Relaxed structures from a DFT study of the N-terminated rock-salt TiN(111) / fcc Ir(111) junction

They can include metastable forms and reference structures, such as a clean host or a free molecule. Learned potentials proposed many of the starting structures, and made any amorphous part.

The stack (Ir78N65Ti52), relaxed in r2SCAN under constraints:
195
Lattice="10.8326 0 0 -5.4163 9.3813 0 0 0 34" pbc="T T F"
N 0 0 6.5
N 7.916 0.722 6.5
N 5 1.443 6.5
N 2.083 2.165 6.5
N -0.833 2.887 6.5
N 7.083 3.608 6.5
N 4.166 4.33 6.5
N 1.25 5.051 6.5
N -1.667 5.773 6.5
N 6.25 6.495 6.5
N 3.333 7.216 6.5
N 0.417 7.938 6.5
N -2.5 8.66 6.5
Ti 1.667 0.481 7.719
Ti 9.583 1.203 7.719
Ti 6.666 1.924 7.719
Ti 3.75 2.646 7.719
Ti 0.833 3.368 7.719
Ti -2.083 4.089 7.719
Ti 5.833 4.811 7.719
Ti 2.916 5.533 7.719
Ti 0 6.254 7.719
Ti -2.916 6.976 7.719
Ti 5 7.697 7.719
Ti 2.083 8.419 7.719
Ti -0.833 9.141 7.719
N 6.25 0.241 8.937
N 3.333 0.962 8.937
N 0.417 1.684 8.937
N 8.333 2.405 8.937
N 5.416 3.127 8.937
N 2.5 3.849 8.937
N -0.417 4.57 8.937
N 7.5 5.292 8.937
N 4.583 6.014 8.937
N 1.667 6.735 8.937
N -1.25 7.457 8.937
N -4.166 8.179 8.937
N 3.75 8.9 8.937
Ti 0 0 10.156
Ti 7.916 0.722 10.156
Ti 5 1.443 10.156
Ti 2.083 2.165 10.156
Ti -0.833 2.887 10.156
Ti 7.083 3.608 10.156
Ti 4.166 4.33 10.156
Ti 1.25 5.051 10.156
Ti -1.667 5.773 10.156
Ti 6.25 6.495 10.156
Ti 3.333 7.216 10.156
Ti 0.417 7.938 10.156
Ti -2.5 8.66 10.156
N 1.663 0.485 11.373
N 9.583 1.21 11.37
N 6.659 1.926 11.367
N 3.749 2.642 11.377
N 0.84 3.367 11.374
N -2.084 4.09 11.369
N 5.834 4.809 11.371
N 2.925 5.527 11.37
N 0.004 6.249 11.365
N -2.918 6.976 11.368
N 5.003 7.701 11.369
N 2.083 8.42 11.365
N -0.84 9.138 11.37
Ti 6.237 0.244 12.572
Ti 3.326 0.956 12.596
Ti 0.417 1.688 12.599
Ti 8.309 2.414 12.582
Ti 5.412 3.137 12.598
Ti 2.508 3.847 12.6
Ti -0.419 4.553 12.582
Ti 7.5 5.297 12.584
Ti 4.606 6.024 12.587
Ti 1.676 6.723 12.568
Ti -1.244 7.435 12.576
Ti -4.152 8.184 12.592
Ti 3.756 8.908 12.567
N 0.001 0.017 13.787
N 7.899 0.735 13.758
N 4.983 1.44 13.793
N 2.083 2.163 13.825
N -0.845 2.898 13.798
N 7.071 3.622 13.813
N 4.182 4.331 13.81
N 1.266 5.038 13.779
N -1.669 5.763 13.791
N 6.267 6.495 13.803
N 3.347 7.216 13.759
N 0.414 7.924 13.751
N -2.505 8.651 13.798
Ti 9.537 1.264 15.11
Ti -2.088 4.122 15.122
Ti 2.994 5.53 15.134
Ti 0.042 6.23 15.102
Ti -2.932 6.975 15.123
Ti 4.986 7.743 15.108
Ti 2.077 8.418 15.063
Ti -0.879 9.082 15.121
Ti 1.615 0.52 15.204
Ti 6.616 1.902 15.158
Ti 3.74 2.599 15.184
Ti 0.879 3.38 15.182
Ti 5.848 4.778 15.159
N 6.218 0.173 15.994
N 8.251 2.423 16.045
N 1.719 6.738 15.986
N -1.228 7.376 16.032
N 3.707 8.945 15.984
N 3.32 0.91 16.124
N 0.346 1.727 16.127
N 5.395 3.138 16.14
N 2.556 3.87 16.121
N -0.385 4.56 16.085
N 4.654 6.056 16.059
N -4.185 8.198 16.099
N 7.538 5.304 16.26
Ir 4.916 2.348 17.945
Ir 0.512 4.524 17.94
Ir -3.511 6.581 17.949
Ir -0.791 6.98 17.947
Ir -4.646 8.981 17.947
Ir 3.42 0.098 17.967
Ir -0.456 2.011 17.976
Ir 7.65 2.109 17.957
Ir 3.185 4.386 17.981
Ir -2.097 4.461 18.012
Ir 4.683 6.665 17.976
Ir 1.94 6.807 17.965
Ir 3.467 9.091 17.96
Ir 0.716 9.271 17.967
Ir 10.204 0.526 20.139
Ir 2.037 0.581 20.128
Ir 4.755 0.612 20.139
Ir 7.485 0.562 20.143
Ir 0.705 2.906 20.139
Ir 3.393 2.901 20.126
Ir 8.852 2.9 20.149
Ir 1.993 5.242 20.139
Ir 4.719 5.204 20.143
Ir -0.708 5.288 20.149
Ir 6.087 7.529 20.136
Ir -2.07 7.633 20.121
Ir 0.652 7.627 20.134
Ir 3.369 7.568 20.14
Ir 6.137 2.928 20.153
Ir 7.418 5.222 20.166
Ir 0.687 1.345 22.369
Ir 3.384 1.348 22.368
Ir 6.103 1.343 22.372
Ir 8.812 1.338 22.374
Ir -0.676 3.693 22.371
Ir 2.033 3.685 22.369
Ir 4.749 3.687 22.37
Ir 7.45 3.684 22.383
Ir -2.035 6.036 22.376
Ir 0.668 6.038 22.37
Ir 3.378 6.028 22.376
Ir 6.09 6.027 22.378
Ir -3.387 8.377 22.366
Ir -0.686 8.384 22.367
Ir 2.03 8.376 22.381
Ir 4.738 8.37 22.372
Ir -0.675 2.125 24.578
Ir 2.033 2.125 24.578
Ir 4.741 2.125 24.578
Ir 7.449 2.125 24.578
Ir -2.029 4.47 24.578
Ir 0.679 4.47 24.578
Ir 3.387 4.47 24.578
Ir 6.095 4.47 24.578
Ir -3.384 6.816 24.578
Ir -0.675 6.816 24.578
Ir 2.033 6.816 24.578
Ir 4.741 6.816 24.578
Ir -4.738 9.161 24.578
Ir -2.029 9.161 24.578
Ir 0.679 9.161 24.578
Ir 3.387 9.161 24.578
Ir 2.033 0.562 26.802
Ir 4.741 0.562 26.802
Ir 7.449 0.562 26.802
Ir 10.157 0.562 26.802
Ir 0.679 2.907 26.802
Ir 3.387 2.907 26.802
Ir 6.095 2.907 26.802
Ir 8.803 2.907 26.802
Ir -0.675 5.252 26.802
Ir 2.033 5.252 26.802
Ir 4.741 5.252 26.802
Ir 7.449 5.252 26.802
Ir -2.029 7.598 26.802
Ir 0.679 7.598 26.802
Ir 3.387 7.598 26.802
Ir 6.095 7.598 26.802

The stack (Ir77N65Ti52), relaxed in r2SCAN under constraints:
194
Lattice="10.8326 0 0 -5.4163 9.3813 0 0 0 34" pbc="T T F"
N 0 0 6.5
N 7.916 0.722 6.5
N 5 1.443 6.5
N 2.083 2.165 6.5
N -0.833 2.887 6.5
N 7.083 3.608 6.5
N 4.166 4.33 6.5
N 1.25 5.051 6.5
N -1.667 5.773 6.5
N 6.25 6.495 6.5
N 3.333 7.216 6.5
N 0.417 7.938 6.5
N -2.5 8.66 6.5
Ti 1.667 0.481 7.719
Ti 9.583 1.203 7.719
Ti 6.666 1.924 7.719
Ti 3.75 2.646 7.719
Ti 0.833 3.368 7.719
Ti -2.083 4.089 7.719
Ti 5.833 4.811 7.719
Ti 2.916 5.533 7.719
Ti 0 6.254 7.719
Ti -2.916 6.976 7.719
Ti 5 7.697 7.719
Ti 2.083 8.419 7.719
Ti -0.833 9.141 7.719
N 6.25 0.241 8.937
N 3.333 0.962 8.937
N 0.417 1.684 8.937
N 8.333 2.405 8.937
N 5.416 3.127 8.937
N 2.5 3.849 8.937
N -0.417 4.57 8.937
N 7.5 5.292 8.937
N 4.583 6.014 8.937
N 1.667 6.735 8.937
N -1.25 7.457 8.937
N -4.166 8.179 8.937
N 3.75 8.9 8.937
Ti 0 0 10.156
Ti 7.916 0.722 10.156
Ti 5 1.443 10.156
Ti 2.083 2.165 10.156
Ti -0.833 2.887 10.156
Ti 7.083 3.608 10.156
Ti 4.166 4.33 10.156
Ti 1.25 5.051 10.156
Ti -1.667 5.773 10.156
Ti 6.25 6.495 10.156
Ti 3.333 7.216 10.156
Ti 0.417 7.938 10.156
Ti -2.5 8.66 10.156
N 1.666 0.48 11.364
N 9.588 1.198 11.369
N 6.671 1.919 11.365
N 3.745 2.646 11.366
N 0.836 3.373 11.37
N -2.079 4.094 11.366
N 5.825 4.811 11.367
N 2.909 5.534 11.376
N 0.003 6.26 11.375
N -2.92 6.98 11.366
N 4.993 7.695 11.372
N 2.087 8.414 11.375
N -0.83 9.139 11.367
Ti 6.258 0.22 12.582
Ti 3.334 0.952 12.573
Ti 0.432 1.699 12.578
Ti 8.347 2.408 12.561
Ti 5.414 3.109 12.563
Ti 2.508 3.851 12.601
Ti -0.406 4.579 12.581
Ti 7.489 5.294 12.561
Ti 4.564 6.014 12.588
Ti 1.669 6.739 12.616
Ti -1.263 7.458 12.585
Ti -4.187 8.183 12.582
Ti 3.75 8.903 12.603
N 7.085 3.609 13.742
N 0.001 0.007 13.799
N 7.936 0.716 13.777
N 5.002 1.433 13.768
N 2.092 2.164 13.802
N -0.816 2.894 13.773
N 4.155 4.318 13.784
N 1.261 5.058 13.822
N -1.673 5.784 13.771
N 6.229 6.502 13.78
N 3.318 7.221 13.835
N 0.415 7.932 13.81
N -2.509 8.657 13.79
Ti 1.68 0.468 15.095
Ti 9.644 1.211 15.116
Ti 6.719 1.932 15.075
Ti 3.737 2.618 15.123
Ti -2.084 4.126 15.088
Ti 5.786 4.781 15.077
Ti -2.951 6.99 15.117
Ti -0.814 9.174 15.115
Ti 0.826 3.381 15.159
Ti 2.838 5.521 15.247
Ti -0.021 6.308 15.175
Ti 4.989 7.659 15.173
Ti 2.139 8.422 15.247
N 6.297 0.28 16.021
N 8.371 2.438 15.978
N 5.445 3.092 15.988
N -0.44 4.609 16.04
N 7.455 5.278 15.975
N 3.331 0.914 16.113
N 0.466 1.7 16.113
N 2.519 3.804 16.138
N 4.549 5.957 16.086
N -1.31 7.485 16.071
N -4.199 8.196 16.102
N 3.802 8.936 16.121
N 1.624 6.744 16.219
Ir 6.923 0.388 17.921
Ir 4.123 0.578 17.928
Ir 2.992 3.028 17.942
Ir -2.069 7.421 17.94
Ir 6.052 7.636 17.941
Ir 9.692 0.237 17.956
Ir 0.407 2.491 17.954
Ir 8.465 2.653 17.954
Ir 5.717 2.839 17.951
Ir -0.865 4.947 17.956
Ir 7.259 5.139 17.954
Ir 4.585 5.294 17.957
Ir 0.663 7.212 17.958
Ir -0.971 1.929 20.111
Ir 1.766 1.966 20.117
Ir 4.422 1.991 20.118
Ir 7.122 1.952 20.113
Ir -2.293 4.282 20.12
Ir 0.436 4.271 20.111
Ir 5.833 4.34 20.128
Ir 3.117 4.389 20.117
Ir -0.896 6.602 20.111
Ir 1.783 6.644 20.14
Ir -3.628 6.684 20.122
Ir 4.469 6.698 20.109
Ir -5.031 9.027 20.114
Ir -2.331 9.007 20.115
Ir 0.358 8.967 20.092
Ir 3.06 8.979 20.119
Ir 0.398 1.181 22.344
Ir 3.106 1.187 22.346
Ir 5.809 1.185 22.347
Ir 8.514 1.177 22.345
Ir -0.951 3.521 22.349
Ir 1.758 3.535 22.34
Ir 5.829 5.879 22.346
Ir -3.659 8.223 22.345
Ir -0.953 8.216 22.338
Ir 1.752 8.214 22.347
Ir 4.458 8.22 22.344
Ir 4.467 3.544 22.351
Ir 7.175 3.524 22.361
Ir -2.296 5.866 22.351
Ir 0.405 5.868 22.356
Ir 3.112 5.884 22.352
Ir 1.755 0.401 24.551
Ir 4.463 0.401 24.551
Ir 7.172 0.401 24.551
Ir 9.88 0.401 24.551
Ir 0.401 2.747 24.551
Ir 3.109 2.747 24.551
Ir 5.817 2.747 24.551
Ir 8.526 2.747 24.551
Ir -0.953 5.092 24.551
Ir 1.755 5.092 24.551
Ir 4.463 5.092 24.551
Ir 7.172 5.092 24.551
Ir -2.307 7.437 24.551
Ir 0.401 7.437 24.551
Ir 3.109 7.437 24.551
Ir 5.817 7.437 24.551
Ir -0.953 1.965 26.776
Ir 1.755 1.965 26.776
Ir 4.463 1.965 26.776
Ir 7.172 1.965 26.776
Ir -2.307 4.31 26.776
Ir 0.401 4.31 26.776
Ir 3.109 4.31 26.776
Ir 5.817 4.31 26.776
Ir -3.661 6.656 26.776
Ir -0.953 6.656 26.776
Ir 1.755 6.656 26.776
Ir 4.463 6.656 26.776
Ir -5.015 9.001 26.776
Ir -2.307 9.001 26.776
Ir 0.401 9.001 26.776
Ir 3.109 9.001 26.776

The stack (Ir77N65Ti52), relaxed in r2SCAN under constraints:
194
Lattice="10.8326 0 0 -5.4163 9.3813 0 0 0 34" pbc="T T F"
N 0 0 6.5
N 7.916 0.722 6.5
N 5 1.443 6.5
N 2.083 2.165 6.5
N -0.833 2.887 6.5
N 7.083 3.608 6.5
N 4.166 4.33 6.5
N 1.25 5.051 6.5
N -1.667 5.773 6.5
N 6.25 6.495 6.5
N 3.333 7.216 6.5
N 0.417 7.938 6.5
N -2.5 8.66 6.5
Ti 1.667 0.481 7.719
Ti 9.583 1.203 7.719
Ti 6.666 1.924 7.719
Ti 3.75 2.646 7.719
Ti 0.833 3.368 7.719
Ti -2.083 4.089 7.719
Ti 5.833 4.811 7.719
Ti 2.916 5.533 7.719
Ti 0 6.254 7.719
Ti -2.916 6.976 7.719
Ti 5 7.697 7.719
Ti 2.083 8.419 7.719
Ti -0.833 9.141 7.719
N 6.25 0.241 8.937
N 3.333 0.962 8.937
N 0.417 1.684 8.937
N 8.333 2.405 8.937
N 5.416 3.127 8.937
N 2.5 3.849 8.937
N -0.417 4.57 8.937
N 7.5 5.292 8.937
N 4.583 6.014 8.937
N 1.667 6.735 8.937
N -1.25 7.457 8.937
N -4.166 8.179 8.937
N 3.75 8.9 8.937
Ti 0 0 10.156
Ti 7.916 0.722 10.156
Ti 5 1.443 10.156
Ti 2.083 2.165 10.156
Ti -0.833 2.887 10.156
Ti 7.083 3.608 10.156
Ti 4.166 4.33 10.156
Ti 1.25 5.051 10.156
Ti -1.667 5.773 10.156
Ti 6.25 6.495 10.156
Ti 3.333 7.216 10.156
Ti 0.417 7.938 10.156
Ti -2.5 8.66 10.156
N 1.664 0.484 11.369
N 9.579 1.204 11.371
N 6.668 1.921 11.374
N 3.751 2.643 11.371
N 0.833 3.368 11.369
N -2.08 4.09 11.37
N 5.835 4.808 11.369
N 2.915 5.53 11.369
N 0.002 6.257 11.371
N -2.915 6.98 11.369
N 4.995 7.697 11.369
N 2.079 8.42 11.373
N -0.831 9.144 11.373
Ti 6.249 0.241 12.61
Ti 3.324 0.956 12.592
Ti 0.409 1.689 12.584
Ti 8.331 2.417 12.592
Ti 5.415 3.115 12.581
Ti 2.5 3.84 12.585
Ti -0.41 4.576 12.585
Ti 7.509 5.296 12.575
Ti 4.581 6.004 12.576
Ti 1.676 6.731 12.592
Ti -1.24 7.463 12.582
Ti -4.175 8.186 12.575
Ti 3.739 8.907 12.582
N 10.817 0.007 13.781
N 7.912 0.727 13.804
N 4.997 1.437 13.804
N 2.071 2.159 13.8
N -0.832 2.901 13.801
N 7.097 3.605 13.783
N 4.168 4.313 13.781
N 1.261 5.044 13.801
N -1.653 5.783 13.781
N 6.249 6.495 13.755
N 3.323 7.207 13.783
N 0.424 7.939 13.804
N -2.503 8.674 13.783
Ti 1.621 0.513 15.146
Ti 9.557 1.199 15.132
Ti 3.767 2.626 15.132
Ti 0.834 3.368 15.146
Ti -2.033 4.115 15.149
Ti 5.869 4.793 15.098
Ti 2.912 5.478 15.148
Ti 0.01 6.28 15.132
Ti -2.918 7.017 15.097
Ti 4.966 7.677 15.097
Ti 6.71 1.934 15.182
Ti 2.069 8.378 15.183
Ti -0.862 9.175 15.183
N 7.52 5.334 15.995
N 4.609 5.976 15.995
N -4.212 8.177 15.995
N 6.25 0.242 16.114
N 3.279 0.967 16.108
N 0.35 1.717 16.124
N 8.364 2.451 16.108
N 5.445 3.123 16.072
N 2.504 3.774 16.125
N -0.354 4.612 16.125
N 1.69 6.687 16.108
N -1.26 7.485 16.071
N 3.732 8.879 16.072
Ir 6.248 0.237 18.05
Ir 2.478 0.961 17.969
Ir -0.298 1.168 17.956
Ir 8.76 3.147 17.969
Ir 6.048 3.298 17.979
Ir 3.305 3.488 17.955
Ir -0.503 5.451 17.957
Ir 7.568 5.595 17.968
Ir 4.814 5.805 17.967
Ir 2.1 5.995 17.968
Ir -1.709 7.92 17.978
Ir -4.461 8.085 17.968
Ir 3.581 8.269 17.979
Ir 0.886 1.83 20.141
Ir 3.547 1.85 20.146
Ir 8.996 1.778 20.146
Ir -0.524 4.094 20.142
Ir 7.575 4.093 20.134
Ir 2.144 4.183 20.143
Ir 4.844 4.171 20.136
Ir -1.865 6.438 20.134
Ir 0.793 6.475 20.146
Ir 6.252 6.494 20.129
Ir 3.509 6.55 20.135
Ir -3.164 8.841 20.135
Ir 4.943 8.875 20.135
Ir 6.235 1.781 20.15
Ir -0.493 8.838 20.152
Ir 2.176 8.866 20.151
Ir 0.847 0.24 22.367
Ir 3.55 0.242 22.367
Ir 6.25 0.241 22.397
Ir 8.965 0.241 22.367
Ir -0.517 2.581 22.373
Ir 2.19 2.592 22.373
Ir 4.892 2.592 22.367
Ir 7.602 2.578 22.365
Ir -1.882 4.923 22.367
Ir 0.827 4.931 22.374
Ir 3.536 4.943 22.368
Ir 6.246 4.934 22.371
Ir -3.227 7.272 22.372
Ir -0.522 7.271 22.367
Ir 2.183 7.284 22.366
Ir 4.9 7.279 22.371
Ir -0.52 1.024 24.576
Ir 2.189 1.024 24.576
Ir 4.897 1.024 24.576
Ir 7.605 1.024 24.576
Ir -1.874 3.369 24.576
Ir 0.834 3.369 24.576
Ir 3.543 3.369 24.576
Ir 6.251 3.369 24.576
Ir -3.228 5.714 24.576
Ir -0.52 5.714 24.576
Ir 2.189 5.714 24.576
Ir 4.897 5.714 24.576
Ir -4.582 8.06 24.576
Ir -1.874 8.06 24.576
Ir 0.834 8.06 24.576
Ir 3.543 8.06 24.576
Ir 0.834 1.806 26.8
Ir 3.543 1.806 26.8
Ir 6.251 1.806 26.8
Ir 8.959 1.806 26.8
Ir -0.52 4.151 26.8
Ir 2.189 4.151 26.8
Ir 4.897 4.151 26.8
Ir 7.605 4.151 26.8
Ir -1.874 6.496 26.8
Ir 0.834 6.496 26.8
Ir 3.543 6.496 26.8
Ir 6.251 6.496 26.8
Ir -3.228 8.841 26.8
Ir -0.52 8.841 26.8
Ir 2.189 8.841 26.8
Ir 4.897 8.841 26.8

The stack (Ir79N65Ti52), relaxed in r2SCAN under constraints:
196
Lattice="10.8326 0 0 -5.4163 9.3813 0 0 0 34" pbc="T T F"
N 0 0 6.5
N 7.916 0.722 6.5
N 5 1.443 6.5
N 2.083 2.165 6.5
N -0.833 2.887 6.5
N 7.083 3.608 6.5
N 4.166 4.33 6.5
N 1.25 5.051 6.5
N -1.667 5.773 6.5
N 6.25 6.495 6.5
N 3.333 7.216 6.5
N 0.417 7.938 6.5
N -2.5 8.66 6.5
Ti 1.667 0.481 7.719
Ti 9.583 1.203 7.719
Ti 6.666 1.924 7.719
Ti 3.75 2.646 7.719
Ti 0.833 3.368 7.719
Ti -2.083 4.089 7.719
Ti 5.833 4.811 7.719
Ti 2.916 5.533 7.719
Ti 0 6.254 7.719
Ti -2.916 6.976 7.719
Ti 5 7.697 7.719
Ti 2.083 8.419 7.719
Ti -0.833 9.141 7.719
N 6.25 0.241 8.937
N 3.333 0.962 8.937
N 0.417 1.684 8.937
N 8.333 2.405 8.937
N 5.416 3.127 8.937
N 2.5 3.849 8.937
N -0.417 4.57 8.937
N 7.5 5.292 8.937
N 4.583 6.014 8.937
N 1.667 6.735 8.937
N -1.25 7.457 8.937
N -4.166 8.179 8.937
N 3.75 8.9 8.937
Ti 0 0 10.156
Ti 7.916 0.722 10.156
Ti 5 1.443 10.156
Ti 2.083 2.165 10.156
Ti -0.833 2.887 10.156
Ti 7.083 3.608 10.156
Ti 4.166 4.33 10.156
Ti 1.25 5.051 10.156
Ti -1.667 5.773 10.156
Ti 6.25 6.495 10.156
Ti 3.333 7.216 10.156
Ti 0.417 7.938 10.156
Ti -2.5 8.66 10.156
N 1.664 0.476 11.375
N 9.588 1.203 11.375
N 6.668 1.925 11.367
N 3.749 2.645 11.368
N 0.84 3.363 11.37
N -2.08 4.084 11.366
N 5.832 4.812 11.367
N 2.919 5.539 11.366
N -0.001 6.255 11.366
N -2.924 6.973 11.37
N 4.996 7.702 11.375
N 2.084 8.428 11.37
N -0.841 9.14 11.366
Ti 6.225 0.249 12.58
Ti 3.322 0.97 12.592
Ti 0.424 1.681 12.602
Ti 8.331 2.392 12.59
Ti 5.417 3.127 12.571
Ti 2.517 3.866 12.579
Ti -0.412 4.559 12.569
Ti 7.504 5.268 12.579
Ti 4.594 6.02 12.591
Ti 1.673 6.746 12.569
Ti -1.264 7.459 12.57
Ti -4.173 8.174 12.602
Ti 3.748 8.908 12.602
N 0 0 13.838
N 7.91 0.731 13.798
N 4.992 1.449 13.793
N 2.094 2.165 13.8
N -0.819 2.873 13.79
N 7.082 3.6 13.791
N 4.174 4.334 13.79
N 1.266 5.058 13.757
N -1.67 5.756 13.757
N 6.245 6.486 13.798
N 3.336 7.236 13.791
N 0.402 7.95 13.758
N -2.518 8.655 13.793
Ti 6.671 1.951 15.102
Ti 3.766 2.632 15.099
Ti 0.913 3.368 15.123
Ti -2.033 4.071 15.126
Ti 5.809 4.807 15.101
Ti 2.905 5.59 15.127
Ti -0.002 6.255 15.064
Ti -2.958 6.908 15.124
Ti 2.042 8.49 15.122
Ti -0.876 9.108 15.13
Ti 1.657 0.422 15.206
Ti 9.639 1.224 15.202
Ti 4.951 7.74 15.204
N 6.164 0.271 16.04
N 2.567 3.909 16.037
N -0.347 4.579 15.994
N 7.517 5.204 16.038
N 1.62 6.793 15.994
N -1.278 7.39 15.995
N 3.316 0.954 16.127
N 0.492 1.714 16.136
N 8.353 2.395 16.117
N 4.577 6.039 16.115
N -4.179 8.098 16.139
N 3.683 8.952 16.136
N 5.418 3.135 16.181
Ir 2.816 0.083 17.959
Ir 1.166 2.237 17.993
Ir 4.102 2.326 18.031
Ir 6.746 2.373 18.036
Ir 9.333 2.387 17.955
Ir 2.634 4.541 17.96
Ir 5.383 4.631 18.023
Ir -0.082 4.665 17.975
Ir 8.036 4.812 17.958
Ir 4.087 6.875 17.956
Ir 1.403 6.967 17.976
Ir -1.333 7.101 17.976
Ir -4.061 7.235 17.991
Ir 2.882 9.261 17.992
Ir 0.152 9.378 17.958
Ir 5.406 7.829 20.15
Ir 1.329 0.755 20.152
Ir 4.088 0.767 20.186
Ir 6.82 0.759 20.168
Ir 9.496 0.763 20.15
Ir -0.041 3.1 20.161
Ir 2.666 3.074 20.169
Ir 5.41 3.114 20.199
Ir 8.106 3.145 20.185
Ir 1.335 5.438 20.163
Ir 4.04 5.433 20.182
Ir -1.373 5.484 20.163
Ir 6.745 5.513 20.165
Ir -2.71 7.846 20.16
Ir 0.022 7.805 20.163
Ir 2.736 7.783 20.16
Ir -0.005 1.545 22.392
Ir 2.704 1.551 22.399
Ir 5.41 1.553 22.403
Ir 8.118 1.554 22.399
Ir -1.363 3.899 22.395
Ir 1.348 3.891 22.398
Ir 4.058 3.898 22.403
Ir 6.765 3.898 22.404
Ir -2.717 6.247 22.399
Ir -0.004 6.243 22.403
Ir 2.705 6.24 22.395
Ir 5.412 6.242 22.398
Ir -4.073 8.59 22.392
Ir -1.357 8.591 22.395
Ir 1.355 8.59 22.399
Ir 4.063 8.592 22.391
Ir 1.35 2.335 24.603
Ir 4.058 2.335 24.603
Ir 6.766 2.335 24.603
Ir 9.474 2.335 24.603
Ir -0.004 4.68 24.603
Ir 2.704 4.68 24.603
Ir 5.412 4.68 24.603
Ir 8.12 4.68 24.603
Ir -1.358 7.025 24.603
Ir 1.35 7.025 24.603
Ir 4.058 7.025 24.603
Ir 6.766 7.025 24.603
Ir -2.712 9.371 24.603
Ir -0.004 9.371 24.603
Ir 2.704 9.371 24.603
Ir 5.412 9.371 24.603
Ir 1.35 0.771 26.828
Ir 4.058 0.771 26.828
Ir 6.766 0.771 26.828
Ir 9.474 0.771 26.828
Ir -0.004 3.116 26.828
Ir 2.704 3.116 26.828
Ir 5.412 3.116 26.828
Ir 8.12 3.116 26.828
Ir -1.358 5.462 26.828
Ir 1.35 5.462 26.828
Ir 4.058 5.462 26.828
Ir 6.766 5.462 26.828
Ir -2.712 7.807 26.828
Ir -0.004 7.807 26.828
Ir 2.704 7.807 26.828
Ir 5.412 7.807 26.828
